Relaxed structures from a DFT study of B on Si's site next to B on Si's site in Si3N4 (P63/m)

They can include metastable forms, forms that only their symmetry keeps from distorting, and reference structures, such as a clean host or a free molecule. Many lattices were held, and may come from another functional. Learned potentials proposed many of the starting structures, and made any amorphous part.

A supercell with the defect (2 B, 96 N and 70 Si atoms, charge -1, net moment 1 μB), relaxed in HSE06:
168
Lattice="0 -13.173 0 11.4082 -6.5865 0 -3.8027 6.5865 11.6245" pbc="T T T"
N 8.622 -15.327 0.73
B 5.425 -14.595 0.728
Si 10.028 -14.32 0.734
N 5.266 -13.044 0.727
N 1.37 -11.196 0.725
N 8.99 -11.192 0.732
Si -0.209 -10.497 0.726
Si 7.396 -10.499 0.728
N 0.001 -8.777 0.73
N 4.822 -8.777 0.728
N 7.61 -8.777 0.722
Si 1.599 -8.112 0.732
Si 9.203 -8.09 0.72
Si 6.22 -7.743 0.722
N 1.422 -6.381 0.729
N 8.989 -6.362 0.723
N 5.152 -4.616 0.723
Si 3.594 -3.856 0.725
N 1.132 -2.127 0.722
N 3.814 -2.056 0.726
B 2.386 -1.12 0.723
Si 7.74 -15.795 2.144
N 6.156 -15.098 2.059
N 2.386 -13.443 2.063
Si 5.193 -12.066 2.145
Si 2.217 -11.724 2.141
Si 0.263 -2.637 2.137
N 10.383 -17.58 2.176
N 10.015 -13.366 2.188
Si 9.834 -11.636 2.183
N 3.806 -11.011 2.167
N 6.586 -11.001 2.178
Si 4.013 -9.295 2.182
N 2.433 -8.564 2.189
N 10.057 -8.537 2.163
N 6.188 -6.788 2.176
Si 1.387 -5.42 2.175
Si 8.965 -5.406 2.175
Si 6.002 -5.056 2.171
N 0.016 -4.366 2.167
N 2.788 -4.389 2.17
N 7.584 -4.361 2.177
Si 2.418 -1.154 3.546
N 8.584 -15.32 3.61
Si 5.39 -14.687 3.55
Si 10.014 -14.331 3.635
N 5.212 -12.968 3.627
N 1.378 -11.238 3.605
N 8.987 -11.2 3.639
Si -0.2 -10.511 3.621
Si 7.395 -10.5 3.626
N -0.005 -8.787 3.642
N 4.819 -8.771 3.638
N 7.611 -8.78 3.622
Si 1.591 -8.108 3.64
Si 9.206 -8.1 3.615
Si 6.222 -7.744 3.628
N 1.42 -6.377 3.63
N 9.004 -6.372 3.625
N 5.171 -4.625 3.635
Si 3.592 -3.912 3.627
N 1.021 -2.176 3.626
N 3.799 -2.202 3.555
N 6.209 -1.974 5.043
N 2.405 -0.22 5.039
Si 5.184 -12.02 5.072
Si 2.215 -11.67 5.061
N 3.802 -10.979 5.084
N 6.591 -10.998 5.085
Si 4.008 -9.264 5.096
N 2.42 -8.558 5.104
N -1.407 -6.8 5.1
N 6.193 -6.798 5.088
Si 1.383 -5.434 5.089
Si 8.984 -5.428 5.082
Si -1.59 -5.073 5.094
Si 6.013 -5.069 5.085
N 0.001 -4.394 5.085
N 2.785 -4.41 5.084
N 7.603 -4.387 5.085
Si 0.212 -2.674 5.069
Si 7.8 -2.664 5.068
N -1.375 -1.964 5.077
N -1.016 2.174 5.08
N 8.611 -15.343 6.531
N 5.214 -12.966 6.53
N 1.375 -11.218 6.522
Si -0.207 -10.505 6.535
Si 7.398 -10.504 6.542
N 7.604 -8.785 6.536
Si 9.196 -8.106 6.534
Si 6.219 -7.746 6.545
N 1.414 -6.382 6.547
N 9.014 -6.379 6.538
N 5.178 -4.622 6.541
Si 3.593 -3.914 6.539
N 1.014 -2.175 6.528
N 3.802 -2.199 6.514
Si 5.393 -1.52 6.511
Si 2.421 -1.158 6.505
N 8.983 -11.215 6.553
N -0.003 -8.788 6.565
N 4.808 -8.758 6.557
Si 1.588 -8.109 6.571
Si -1.385 -7.746 6.565
Si 5.183 -12.017 7.987
N 3.801 -10.976 7.991
N 6.59 -10.999 7.996
Si 3.995 -9.255 8.018
N 2.405 -8.564 8.039
N -1.398 -6.807 8.032
N 6.196 -6.796 8
Si 1.382 -5.434 8.006
Si -1.588 -5.083 8.013
Si 6.014 -5.069 7.998
N 0 -4.393 7.992
N 2.787 -4.411 7.995
N 7.605 -4.391 7.994
Si 0.211 -2.677 7.987
Si 7.813 -2.671 7.994
N -1.377 -1.969 7.991
N 6.227 -1.964 7.978
N 2.393 -0.214 7.972
Si -2.422 1.156 7.995
Si 2.211 1.513 7.981
N -1.017 2.176 7.991
N 7.601 -8.787 9.447
N 1.02 -2.185 9.443
N 3.808 -2.193 9.443
Si 5.404 -1.514 9.445
Si 2.421 -1.157 9.437
N 5.202 0.214 9.445
N 1.368 1.959 9.433
Si -0.21 2.674 9.448
N -2.784 4.412 9.44
Si 7.405 -10.512 9.455
N -0.005 -8.79 9.522
N 4.781 -8.735 9.476
Si 1.586 -8.101 9.531
Si -1.386 -7.741 9.526
Si 6.211 -7.745 9.461
N 1.41 -6.382 9.451
N -2.424 -4.651 9.469
N 5.184 -4.611 9.45
Si 3.591 -3.912 9.454
Si -2.212 -1.52 9.451
N -2.385 0.211 9.453
Si 5.163 -11.994 10.896
N 6.58 -10.994 10.9
N 3.781 -10.949 10.899
Si 3.937 -9.21 10.94
N 6.212 -6.779 10.904
Si 1.39 -5.479 10.933
Si -1.586 -5.138 10.934
Si 6.031 -5.048 10.905
N 0.003 -4.425 10.91
N 2.783 -4.414 10.902
N 7.621 -4.366 10.913
Si 0.212 -2.708 10.899
N -1.369 -1.977 10.899
N 6.253 -1.95 10.9
N 2.386 -0.202 10.892
Si -2.417 1.167 10.908
Si 2.199 1.53 10.899
N -1.015 2.197 10.905
Si -3.54 3.951 10.93
N 2.353 -8.512 11.022
N -1.417 -6.857 11.009
